Relaxed surfaces of ScBiSe3 (Pnma)

Miller indices refer to the conventional cell with roughly a = 9.5 Å, b = 4.0 Å, c = 13.9 Å. A slab's termination, or an adsorbate's site, needn't be the most stable one. Unless it was free, the lattice is the bulk crystal's, which may come from another functional.

A (001) slab with H2O added as an adsorbate (Bi8H2OSc8Se24), relaxed in r2SCAN+rVV10 with the first 26 atoms held:
43
Lattice="7.955 0 0 0 9.7944 0 0 0 27.4932" pbc="T T F"
Se 0.994 7.888 6.139
Se 4.972 7.888 6.139
Bi 2.983 9.461 7.238
Bi 6.961 9.461 7.238
Se 2.983 4.889 7.432
Se 6.961 4.889 7.432
Sc 0.994 6.345 8.4
Sc 4.972 6.345 8.4
Se 0.994 1.627 8.792
Se 4.972 1.627 8.792
Se 2.983 8.055 9.52
Se 6.961 8.055 9.52
Sc 2.983 3.41 9.575
Sc 6.961 3.41 9.575
Se 0.994 4.853 10.627
Se 4.972 4.853 10.627
Bi 0.994 0.347 11.311
Bi 4.972 0.347 11.311
Se 2.983 2.099 12.015
Se 6.961 2.099 12.015
Se 2.983 6.996 12.978
Se 6.961 6.996 12.978
Bi 0.994 5.244 13.682
Bi 4.972 5.244 13.682
Se 0.994 9.75 14.366
Se 4.972 9.75 14.366
Sc 2.985 8.309 15.405
Sc 6.959 8.316 15.42
Se 2.982 3.131 15.463
Se 6.957 3.173 15.485
Se 0.999 6.529 16.195
Se 4.97 6.534 16.203
Sc 0.992 1.475 16.583
Sc 4.97 1.477 16.591
Se 6.962 0.005 17.557
Se 2.978 9.786 17.569
Bi 2.969 4.603 17.75
Bi 6.965 4.575 17.777
Se 0.998 3.003 18.856
Se 4.97 3.01 18.86
H 2.398 7.704 18.886
O 2.31 6.873 19.385
H 2.607 7.092 20.274
